Relaxed structures from a DFT study of these cases:
- an O vacancy with added 2 H near the interface of amorphous Al2O3 on amorphous InGaZnO4
- an O vacancy near the interface of amorphous Al2O3 on amorphous InGaZnO4

They can include metastable forms and reference structures, such as a clean host or a free molecule. Learned potentials proposed many of the starting structures, and made any amorphous part.

A periodic cell (Al52Ga20H2In20O157Zn20, charge +4), relaxed in r2SCAN:
271
Lattice="11 0 0 0 11 0 0 0 25.6374" pbc="T T T"
O 7.554 9.47 0.246
O 0.276 9.912 0.216
Ga 8.288 3.711 0.304
In 2.574 3.961 0.495
O 5.655 7.164 0.609
Zn 6.976 0.257 0.744
Zn 3.571 0.55 0.703
Ga 5.696 5.296 1.049
O 8.946 5.311 1.038
In 9.402 9.102 1.044
In 3.564 7.499 1.118
O 5.879 3.256 1.162
In 10.922 6.144 1.15
O 1.393 7.718 1.16
O 3.845 5.364 1.384
O 9.103 2.658 1.62
O 0.418 0.979 1.743
O 3.145 2.217 1.681
Zn 0.007 2.921 1.66
O 3.287 9.891 1.7
Zn 1.418 9.655 1.832
O 0.916 4.534 2.185
O 5.782 0.327 2.409
O 8.707 10.655 2.418
O 9.61 7.545 2.526
Ga 5.704 2.167 2.558
O 6.394 5.634 2.838
Zn 8.411 5.829 2.865
Ga 10.284 0.366 3.027
O 4.287 7.758 3.12
Ga 2.838 2.099 3.46
Zn 8.813 2.958 3.488
O 0.302 9.769 3.459
In 4.207 9.954 3.557
O 7.094 2.198 3.807
O 1.032 6.781 3.8
O 4.576 2.788 3.916
Zn 4.94 4.804 3.892
Ga 1.32 4.943 3.978
Ga 10.668 8.011 3.968
In 7.306 10.995 4.109
O 9.349 4.635 4.222
O 1.576 3.082 4.284
Zn 2.861 7.196 4.316
In 6.028 7.424 4.291
O 2.898 0.529 4.444
O 10.032 1.517 4.445
O 3.187 5.259 4.6
O 5.93 9.506 4.599
O 7.91 7.035 5.018
Zn 1.431 10.203 5.002
O 2.897 8.959 5.119
Ga 5.861 2.595 5.434
O 8.668 10.099 5.447
O 6.189 4.428 5.487
Zn 0.145 2.937 5.566
O 10.645 8.232 5.777
In 8.286 5.132 5.906
O 6.787 1.111 6.006
O 0.855 4.932 5.975
O 5.018 6.967 6.126
In 9.644 0.592 6.411
In 2.824 4.171 6.424
Zn 2.958 1.025 6.474
O 4.296 2.508 6.585
In 8.642 8.327 6.593
Zn 0.315 6.624 6.688
O 0.654 10.833 6.657
In 3.877 8.474 6.901
O 1.638 2.456 7.011
O 9.792 2.65 6.996
Zn 5.662 5.513 7.288
O 4.184 10.63 7.285
O 9.413 6.418 7.362
O 1.757 7.825 7.568
In 6.395 10.966 7.655
O 7.449 4.521 7.752
O 7.048 8.978 7.832
Ga 0.749 9.389 7.783
O 4.051 4.626 8.104
O 8.463 0.558 8.236
In 8.11 2.676 8.449
Ga 4.47 2.788 8.503
In 0.297 2.94 8.551
O 10.08 9.217 8.61
O 6.132 1.959 8.668
Zn 8.549 5.627 8.95
O 4.173 8.547 9.011
O 5.974 6.258 9.203
O 1.935 9.962 9.22
Ga 3.852 10.485 9.155
O 3.384 1.392 9.395
O 9.561 3.917 9.516
Zn 2.326 7.908 9.546
In 6.256 8.286 9.62
O 1.786 3.726 9.772
O 10.806 1.393 9.908
O 5.641 10.522 9.908
Ga 9.982 8.024 10.037
In 9.269 0.023 10.091
Zn 1.49 0.528 10.143
Ga 4.735 5.324 10.164
O 0.551 7.131 10.191
O 8.361 7.139 10.19
O 4.657 3.479 10.383
Zn 6.107 1.448 10.576
O 3.216 6.442 10.613
O 8.05 1.623 10.856
Ga 3.004 2.756 10.944
In 1.344 5.388 10.9
O 9.818 9.408 11.333
In 9.543 3.052 11.478
O 2.047 1.374 11.751
Zn 7.522 6.313 11.807
O 3.275 9.237 11.813
O 5.415 5.93 11.933
Ga 4.216 7.5 11.922
O 5.869 8.498 11.91
Zn 4.964 10.291 12.123
O 5.019 1.204 12.171
O 0.056 4.301 12.156
O 8.08 4.475 12.204
O 2.74 4.115 12.333
O 10.056 1.331 12.848
H 7.765 1.899 12.831
Ga 0.886 1.068 13.122
Ga 9.814 8.712 13.052
O 8.243 7.654 13.177
Al 1.286 3.927 13.337
Zn 4.098 5.128 13.344
Ga 2.231 8.962 13.326
O 0.544 7.933 13.384
O 3.315 7.2 13.504
Al 7.2 4.129 13.631
Ga 5.474 1.972 13.704
O 7.535 2.218 13.737
Ga 6.656 8.446 13.723
O 5.488 3.785 13.763
O 1.328 10.527 13.946
O 6.24 10.209 14.004
O 1.167 2.481 14.235
O 1.371 5.226 14.425
O 9.514 9.791 14.499
In 9.225 0.874 14.757
Al 0.738 6.804 14.773
O 7.361 5.384 14.874
O 3.118 9.196 15.031
O 5.737 7.551 15.181
O 5.191 1.405 15.413
O 4.073 5.66 15.365
Al 3.674 7.5 15.378
O 10.167 7.036 15.538
Al 6.121 10.883 15.633
Al 1.899 10.304 15.716
Al 5.765 5.622 15.823
O 2.965 3.354 15.894
Al 8.525 6.364 15.937
Al 2.379 5.059 16.029
O 1.995 6.946 15.989
Al 9.821 8.815 15.964
O 10.405 1.935 16.107
Al 1.302 2.465 16.062
O 7.777 0.24 16.175
O 2.09 0.911 16.326
O 8.173 8.15 16.259
O 0.392 9.533 16.421
Al 4.473 2.711 16.504
O 0.572 4.118 16.639
O 5.718 4.003 16.71
O 5.509 9.702 16.757
Al 9.833 3.401 16.929
O 8.894 4.944 16.946
Al 6.501 8.172 16.896
O 8.064 2.662 17.238
O 6.739 6.292 17.254
O 4.073 7.623 17.314
Al 7.269 4.183 17.556
H 10.876 5.741 17.712
O 2.676 10.038 17.653
Al 7.874 1.016 17.794
O 2.584 5.166 17.842
Al 4.205 9.282 17.875
O 4.208 1.833 17.978
Al 2.553 0.915 18.205
O 1.439 2.386 18.198
Al 0.923 9.466 18.151
Al 2.766 6.844 18.297
Al 1.246 4.16 18.502
O 6.448 0.427 18.636
O 1.321 7.815 18.598
O 9.343 0.712 18.738
O 10.161 3.341 18.706
O 0.02 5.641 18.671
O 6.785 8.42 18.663
O 10.156 8.997 18.672
O 0.845 0.085 18.936
Al 10.878 1.698 18.975
Al 7.201 6.709 19.102
O 7.479 4.617 19.265
O 8.942 6.668 19.32
Al 9.336 4.863 19.396
Al 10.637 7.39 19.352
Al 5.071 1.393 19.517
O 4.574 9.26 19.631
Al 9.48 10.236 19.729
Al 6.386 9.872 19.819
O 3.309 0.721 19.927
O 3.45 6.709 19.944
O 1.789 4.244 20.295
O 5.938 6.278 20.264
O 5.967 2.715 20.441
O 7.983 10.144 20.541
O 0.453 1.805 20.648
Al 1.01 0.068 20.834
Al 6.099 4.531 20.79
Al 4.866 7.667 20.755
O 2.043 9.61 20.848
O 5.57 0.257 20.902
O 9.81 4.64 21.046
Al 2.937 5.429 21.03
O 0.115 7.293 21.02
Al 3.754 10.3 21.03
O 10.435 10.307 21.158
O 6.256 8.664 21.42
Al 1.335 2.996 21.512
O 4.346 4.492 21.591
Al 6.586 1.588 21.831
Al 1.672 8.08 21.806
Al 0.108 5.7 21.959
O 3.668 8.281 22.002
O 1.897 6.244 22.2
Al 7.584 9.559 22.172
O 8.244 2.3 22.255
O 7.17 4.824 22.268
O 2.705 2.392 22.493
Al 8.825 4.132 22.453
O 1.058 0.295 22.627
O 0.547 3.991 22.694
O 3.887 10.886 22.805
Al 4.135 3.331 22.927
Al 10.603 10.164 22.948
O 6.996 0.064 23.03
O 9.051 9.026 23.034
O 5.604 2.36 23.13
O 9.798 5.878 23.179
O 0.738 8.726 23.286
Al 2.502 0.813 23.354
O 5.009 6.408 23.497
Al 4.16 7.893 23.644
Al 6.562 5.742 23.682
Al 9.274 7.415 23.813
Al 5.366 10.813 23.794
Al 8.694 1.666 23.874
O 10.005 0.509 24.203
O 9.327 3.488 24.191
O 7.565 7.131 24.202
O 5.388 9.095 24.239
Al 0.097 3.944 24.365
O 4.055 3.466 24.69
O 2.854 8.05 24.794
O 2.171 0.56 25.02
Al 5.726 2.647 25.017
O 6.68 4.577 25.049
Al 1.058 8.36 25.034
O 7.512 1.941 25.195
O 1.003 5.173 25.219
Al 6.567 8.207 25.211
O 5.221 0.804 25.273
O 10.257 7.654 25.273
O 0.603 2.595 25.372
Al 0.453 0.757 25.509

A periodic cell (Al52Ga20H2In20O157Zn20, charge +4), relaxed in r2SCAN:
271
Lattice="11 0 0 0 11 0 0 0 25.6374" pbc="T T T"
O 7.55 9.465 0.249
O 0.278 9.905 0.221
Ga 8.292 3.711 0.312
In 2.575 3.947 0.506
Zn 6.976 0.254 0.737
Zn 3.575 0.538 0.713
O 5.671 7.159 0.653
In 9.399 9.097 1.043
Ga 5.695 5.284 1.072
O 8.947 5.303 1.074
In 3.566 7.486 1.126
O 5.864 3.242 1.175
In 10.92 6.135 1.159
O 1.389 7.709 1.174
O 3.843 5.355 1.392
O 9.106 2.645 1.618
O 0.424 0.971 1.746
O 3.145 2.2 1.698
Zn 0.008 2.909 1.658
O 3.297 9.877 1.713
Zn 1.425 9.65 1.831
O 0.921 4.517 2.192
O 5.786 0.314 2.416
O 8.718 10.65 2.416
O 9.606 7.545 2.532
Ga 5.712 2.155 2.573
O 6.392 5.597 2.872
Zn 8.418 5.826 2.904
Ga 10.292 0.357 3.031
O 4.286 7.73 3.133
Ga 2.838 2.07 3.475
Zn 8.809 2.946 3.482
O 0.317 9.764 3.462
In 4.217 9.928 3.57
O 7.101 2.186 3.821
O 1.019 6.762 3.809
O 4.577 2.767 3.938
Zn 4.949 4.773 3.927
Ga 1.326 4.924 3.978
Ga 10.67 8.015 3.963
In 7.303 10.965 4.098
O 9.365 4.603 4.245
O 1.598 3.069 4.311
Zn 2.844 7.182 4.301
In 6.022 7.38 4.313
O 10.048 1.516 4.447
O 2.911 0.504 4.465
O 3.197 5.252 4.617
O 5.946 9.455 4.587
O 7.918 6.981 5.014
Zn 1.447 10.178 5.008
O 2.909 8.927 5.132
O 8.685 10.088 5.421
Ga 5.837 2.55 5.452
O 6.203 4.372 5.546
Zn 0.124 2.952 5.569
O 10.648 8.239 5.773
In 8.3 5.083 5.933
O 6.683 1.019 5.964
O 0.856 4.917 5.965
O 5.063 6.916 6.189
In 9.659 0.59 6.394
In 2.81 4.135 6.414
Zn 2.938 0.985 6.517
O 4.268 2.498 6.623
Zn 0.335 6.618 6.65
In 8.636 8.312 6.565
O 0.668 10.821 6.661
In 3.879 8.421 6.915
O 1.624 2.443 7.019
O 9.762 2.665 7.007
Zn 5.707 5.444 7.326
O 9.453 6.399 7.323
O 4.163 10.566 7.304
O 1.74 7.803 7.548
In 6.381 10.917 7.649
O 7.489 4.541 7.835
O 7.029 8.914 7.803
Ga 0.726 9.37 7.779
O 4.024 4.629 8.127
O 8.44 0.522 8.152
Ga 4.432 2.71 8.543
In 8.109 2.651 8.515
In 0.292 2.903 8.565
O 10.044 9.201 8.597
O 6.109 1.926 8.669
Zn 8.786 5.583 8.937
O 4.178 8.457 9.036
O 1.924 9.867 9.236
Ga 3.863 10.394 9.182
O 3.371 1.293 9.393
O 5.904 6.159 9.384
Zn 2.217 7.868 9.517
O 9.626 3.902 9.598
In 6.271 8.267 9.627
O 10.897 1.259 9.763
O 1.751 3.722 9.805
O 5.682 10.451 9.882
In 9.315 0.006 9.987
Ga 4.369 5.29 10.01
Ga 9.872 8.02 10.039
O 0.393 7.063 10.13
O 8.266 7.116 10.144
Zn 1.563 0.474 10.153
O 4.545 3.457 10.372
Zn 6.153 1.357 10.571
O 8.101 1.672 10.603
O 2.989 6.449 10.602
In 1.138 5.346 10.92
Ga 2.935 2.766 11.005
Zn 6.939 5.74 11.065
O 9.795 9.424 11.314
In 9.378 3.014 11.619
O 2.087 1.325 11.776
O 3.325 9.28 11.817
O 5.119 5.843 11.861
Ga 4.14 7.478 11.902
O 5.867 8.405 11.953
O 7.994 4.603 12.143
O 5.225 1.19 12.226
O 10.926 4.279 12.245
Zn 5.008 10.288 12.242
O 2.633 4.114 12.361
O 10.071 1.275 12.766
H 8.4 6.938 12.862
Ga 0.883 1.076 13.123
Ga 9.989 8.943 13.075
O 8.381 7.804 13.296
Ga 2.289 8.991 13.346
Al 1.203 3.954 13.392
Zn 4.061 5.025 13.361
O 0.571 7.977 13.405
O 3.276 7.262 13.519
Ga 5.831 2.022 13.702
Al 7.29 4.2 13.687
Ga 6.606 8.398 13.721
O 5.564 3.844 13.764
O 7.722 2.46 13.901
O 1.322 10.524 13.939
O 6.267 10.169 14.019
O 1.107 2.486 14.25
O 1.33 5.272 14.45
O 9.519 9.909 14.523
In 9.133 1.033 14.704
Al 0.728 6.861 14.821
O 7.414 5.517 14.864
O 3.142 9.236 15.061
O 5.722 7.559 15.186
O 4.067 5.676 15.346
O 5.255 1.426 15.362
Al 3.671 7.518 15.382
O 10.165 7.103 15.598
Al 6.127 10.89 15.638
Al 1.899 10.326 15.721
Al 5.777 5.644 15.791
O 2.961 3.369 15.871
Al 2.377 5.071 16.033
Al 8.527 6.422 16.025
O 2.005 6.971 16.02
Al 9.795 8.901 15.985
O 10.391 1.946 16.123
Al 1.287 2.475 16.074
O 7.779 0.251 16.181
O 2.101 0.933 16.317
O 8.155 8.216 16.274
Al 4.494 2.714 16.434
O 0.4 9.559 16.424
O 0.568 4.133 16.645
O 5.734 4.029 16.674
O 5.503 9.72 16.768
Al 9.826 3.409 16.944
Al 6.488 8.197 16.918
O 8.891 4.955 16.971
O 6.754 6.322 17.248
O 8.065 2.675 17.286
O 4.085 7.638 17.321
Al 7.259 4.191 17.564
H 10.889 5.765 17.71
O 2.676 10.063 17.659
Al 7.883 1.018 17.793
O 2.582 5.174 17.843
O 4.237 1.854 17.933
Al 4.199 9.299 17.883
Al 2.575 0.944 18.188
O 1.444 2.395 18.192
Al 0.924 9.488 18.151
Al 2.76 6.858 18.286
Al 1.238 4.17 18.504
O 6.459 0.433 18.645
O 1.326 7.842 18.608
O 10.181 3.359 18.718
O 0.023 5.665 18.67
O 6.771 8.429 18.684
O 10.152 9.015 18.664
O 9.346 0.723 18.753
O 0.849 0.095 18.951
Al 10.884 1.704 18.978
Al 7.195 6.718 19.117
O 7.468 4.651 19.27
O 8.942 6.691 19.314
Al 9.336 4.884 19.388
Al 10.64 7.411 19.352
Al 5.091 1.423 19.489
O 4.566 9.283 19.642
Al 9.48 10.245 19.735
Al 6.384 9.888 19.828
O 3.333 0.767 19.899
O 3.444 6.718 19.935
O 1.788 4.248 20.296
O 5.932 6.298 20.285
O 5.972 2.736 20.44
O 7.983 10.144 20.552
O 0.455 1.81 20.654
Al 1.001 0.073 20.846
Al 6.095 4.549 20.803
Al 4.848 7.687 20.754
O 5.567 0.284 20.9
O 2.073 9.644 20.875
O 9.8 4.661 21.041
Al 2.932 5.44 21.025
O 0.118 7.312 21.022
Al 3.771 10.369 21.009
O 10.437 10.298 21.166
O 6.235 8.687 21.436
Al 1.336 3.003 21.514
O 4.341 4.508 21.602
Al 6.581 1.603 21.837
Al 1.688 8.088 21.814
Al 0.102 5.71 21.956
O 3.651 8.225 22.024
O 1.884 6.237 22.201
Al 7.58 9.563 22.181
O 8.245 2.305 22.263
O 7.17 4.829 22.282
O 2.704 2.397 22.501
Al 8.83 4.141 22.456
O 1.046 0.306 22.642
O 0.528 3.988 22.692
O 3.889 10.889 22.802
Al 4.132 3.343 22.936
O 6.987 0.066 23.036
O 9.046 9.026 23.044
Al 10.601 10.16 22.957
O 5.605 2.379 23.136
O 9.793 5.881 23.18
O 0.742 8.728 23.294
Al 2.501 0.813 23.36
O 5.004 6.379 23.573
Al 6.566 5.731 23.707
Al 4.154 7.867 23.662
Al 9.27 7.414 23.819
Al 5.361 10.796 23.799
Al 8.693 1.669 23.882
O 9.998 0.505 24.216
O 9.326 3.49 24.204
O 7.565 7.126 24.218
O 5.377 9.08 24.254
Al 0.1 3.937 24.368
O 4.051 3.456 24.703
O 2.849 8.039 24.811
O 2.177 0.549 25.027
Al 5.722 2.64 25.025
Al 1.056 8.352 25.041
O 6.69 4.569 25.076
O 7.509 1.937 25.203
O 1.001 5.163 25.23
Al 6.56 8.195 25.228
O 5.219 0.795 25.274
O 10.256 7.647 25.279
O 0.61 2.586 25.372
Al 0.456 0.748 25.51

A periodic cell (Al52Ga20H2In20O157Zn20, charge +4), relaxed in r2SCAN:
271
Lattice="11 0 0 0 11 0 0 0 25.6374" pbc="T T T"
O 7.547 9.479 0.237
O 0.276 9.918 0.222
Ga 8.304 3.731 0.309
In 2.579 3.961 0.492
Zn 6.999 0.272 0.739
Zn 3.588 0.533 0.705
O 5.674 7.182 0.669
In 9.392 9.105 1.032
Ga 5.7 5.298 1.066
O 8.959 5.313 1.092
In 10.924 6.145 1.148
In 3.565 7.493 1.116
O 5.86 3.25 1.167
O 1.387 7.717 1.179
O 3.847 5.361 1.398
O 9.114 2.654 1.608
Zn 0.01 2.932 1.629
O 0.431 0.994 1.734
O 3.157 2.207 1.681
O 3.278 9.882 1.707
Zn 1.409 9.653 1.837
O 0.928 4.532 2.174
O 5.758 0.315 2.404
O 8.688 10.687 2.372
Ga 5.659 2.157 2.55
O 9.583 7.57 2.536
O 6.383 5.61 2.863
Zn 8.412 5.849 2.914
Ga 10.267 0.384 2.988
O 4.255 7.739 3.128
Ga 2.807 2.086 3.449
Zn 8.775 2.964 3.459
O 0.276 9.782 3.455
In 4.187 9.934 3.562
O 7.065 2.202 3.786
O 0.972 6.761 3.815
O 4.544 2.78 3.922
Zn 4.905 4.789 3.882
Ga 1.292 4.927 3.976
Ga 10.639 8.032 3.974
In 7.276 10.976 4.061
O 1.55 3.067 4.283
O 9.356 4.596 4.256
Zn 2.804 7.184 4.272
In 5.999 7.391 4.286
O 2.879 0.518 4.437
O 10.007 1.518 4.417
O 3.155 5.251 4.6
O 5.917 9.473 4.583
O 7.891 6.967 4.988
Zn 1.405 10.225 4.995
O 2.837 8.938 5.101
Ga 5.836 2.576 5.418
O 8.653 10.053 5.363
Zn 0.084 2.951 5.537
O 6.166 4.406 5.505
O 10.61 8.214 5.795
O 6.738 1.068 5.949
In 8.263 5.072 5.931
O 0.831 4.904 5.985
O 5.001 6.935 6.13
In 9.601 0.571 6.336
In 2.803 4.142 6.409
Zn 2.949 1.011 6.457
In 8.592 8.288 6.537
O 4.279 2.494 6.588
Zn 0.267 6.586 6.687
O 0.593 10.804 6.651
In 3.793 8.406 6.873
O 1.621 2.428 6.988
O 9.755 2.626 6.985
O 4.148 10.579 7.229
Zn 5.643 5.463 7.279
O 9.368 6.386 7.365
O 1.693 7.779 7.578
In 6.351 10.923 7.586
O 7.432 4.455 7.791
O 7.016 8.94 7.771
Ga 0.69 9.347 7.756
O 8.433 0.479 8.123
O 4.014 4.593 8.119
In 8.094 2.599 8.486
Ga 4.436 2.731 8.516
In 0.281 2.906 8.507
O 6.089 1.886 8.657
O 10.045 9.167 8.653
Zn 8.562 5.552 8.967
O 4.096 8.504 8.968
Ga 3.8 10.447 9.086
O 5.91 6.233 9.19
O 1.877 9.934 9.191
O 3.344 1.332 9.355
O 9.589 3.865 9.545
In 6.172 8.262 9.528
Zn 2.251 7.907 9.577
O 1.706 3.675 9.819
O 10.799 1.329 9.875
O 5.602 10.427 9.851
In 9.283 10.885 9.943
Zn 1.513 0.513 10.145
Ga 4.611 5.299 10.078
Ga 9.912 7.962 10.084
O 0.486 7.093 10.231
O 8.293 7.078 10.185
O 4.586 3.457 10.377
Zn 6.147 1.334 10.555
O 8.095 1.575 10.596
O 3.135 6.414 10.597
In 1.261 5.349 10.925
Ga 2.966 2.773 10.992
In 9.69 2.719 11.389
O 9.714 9.343 11.357
O 2.086 1.346 11.752
Zn 7.25 6.473 11.754
O 3.189 9.173 11.765
O 5.335 5.891 11.886
Ga 4.149 7.44 11.934
O 5.817 8.467 11.962
Zn 4.837 10.241 11.983
O 5.116 1.09 12.138
O 10.887 4.292 12.214
O 8.199 4.621 12.222
O 2.623 4.16 12.346
H 9.126 4.887 12.418
O 10.154 1.206 12.789
Ga 9.771 8.722 13.112
Ga 0.965 1.055 13.167
O 8.178 7.613 13.25
Al 1.179 3.992 13.391
Zn 4.141 4.963 13.361
Ga 2.221 8.926 13.367
O 5.52 3.607 13.486
O 3.267 7.229 13.52
O 0.474 7.94 13.511
Al 7.216 3.96 13.57
Ga 5.784 1.776 13.661
Ga 6.631 8.555 13.75
O 7.669 2.28 13.849
O 1.408 10.524 13.972
O 6.331 10.31 14.068
O 1.161 2.511 14.23
H 7.703 6.18 14.297
O 1.283 5.304 14.456
O 9.504 9.852 14.511
O 7.195 5.4 14.621
In 9.153 0.977 14.694
Al 0.702 6.87 14.953
O 3.178 9.209 15.049
O 5.792 7.621 15.207
O 4.138 5.678 15.292
O 5.271 1.43 15.403
Al 3.712 7.513 15.369
Al 1.996 10.354 15.741
Al 6.183 10.932 15.72
O 3.011 3.395 15.823
Al 5.82 5.728 15.817
O 10.273 7.214 15.912
Al 2.384 5.067 16.026
O 2.08 6.952 16.035
Al 9.859 9.017 16.046
O 10.425 1.945 16.069
Al 1.335 2.491 16.068
O 7.85 0.228 16.228
O 2.192 0.975 16.308
Al 4.532 2.755 16.426
O 0.464 9.675 16.447
O 8.258 8.351 16.505
O 0.615 4.132 16.617
O 5.798 4.069 16.609
O 8.861 4.897 16.782
O 5.539 9.747 16.809
Al 9.882 3.423 16.883
Al 8.886 6.668 16.926
Al 6.536 8.244 16.936
O 6.823 6.371 17.227
O 8.089 2.636 17.278
O 4.16 7.63 17.31
Al 7.32 4.155 17.519
O 2.745 10.098 17.646
Al 7.943 1.003 17.829
O 2.651 5.153 17.822
O 4.291 1.927 17.945
Al 4.236 9.289 17.903
Al 2.626 1.002 18.19
O 1.464 2.428 18.176
Al 1.007 9.521 18.164
Al 2.842 6.827 18.256
Al 1.233 4.248 18.491
O 1.467 7.872 18.591
O 6.495 0.436 18.66
O 10.164 3.322 18.667
O 6.724 8.388 18.739
O 10.274 8.986 18.682
O 9.405 0.677 18.763
O 8.971 6.706 18.787
O 0.099 5.607 18.88
O 0.919 0.121 18.962
Al 10.924 1.707 18.961
Al 7.159 6.657 19.095
O 7.529 4.715 19.21
Al 9.475 4.875 19.319
Al 10.844 7.332 19.257
Al 5.138 1.452 19.487
O 4.57 9.302 19.667
Al 9.53 10.188 19.736
Al 6.398 9.888 19.846
O 3.389 0.805 19.891
O 3.523 6.689 19.91
O 1.904 4.183 20.284
O 6.017 2.765 20.447
O 5.986 6.298 20.351
O 8.018 10.079 20.535
O 0.462 1.828 20.651
Al 4.864 7.696 20.769
Al 1.003 0.098 20.857
O 5.61 0.308 20.907
Al 6.096 4.554 20.859
O 2.091 9.678 20.886
O 9.695 4.766 21.027
Al 2.951 5.434 21.002
O 0.051 7.392 21.001
Al 3.787 10.407 20.999
O 10.449 10.322 21.181
Al 1.363 3.014 21.502
O 6.224 8.712 21.477
O 4.364 4.529 21.638
Al 6.606 1.62 21.844
Al 1.67 8.113 21.8
Al 0.058 5.756 21.89
O 3.636 8.196 22.023
O 1.843 6.251 22.113
Al 7.598 9.573 22.187
O 8.265 2.321 22.268
O 7.165 4.827 22.326
O 2.704 2.416 22.533
Al 8.833 4.157 22.463
O 0.473 4 22.63
O 1.053 0.326 22.654
O 3.903 10.905 22.793
Al 4.141 3.351 22.948
O 7.013 0.081 23.04
Al 10.609 10.176 22.964
O 5.614 2.383 23.139
O 9.058 9.043 23.059
O 9.811 5.902 23.188
O 0.747 8.742 23.297
Al 2.512 0.821 23.365
O 5.008 6.399 23.618
Al 6.57 5.749 23.73
Al 4.15 7.883 23.662
Al 9.277 7.43 23.823
Al 5.378 10.81 23.791
Al 8.704 1.684 23.886
O 10.006 0.521 24.223
O 9.332 3.512 24.213
O 7.571 7.145 24.225
Al 0.111 3.964 24.329
O 5.367 9.099 24.259
O 4.07 3.474 24.709
O 2.845 8.049 24.812
O 2.186 0.55 25.029
Al 5.729 2.642 25.029
Al 1.056 8.366 25.042
O 6.707 4.595 25.098
O 7.515 1.953 25.202
O 1.015 5.18 25.207
Al 6.551 8.211 25.226
O 5.229 0.804 25.27
O 0.626 2.608 25.344
O 10.261 7.657 25.284
Al 0.465 0.765 25.499
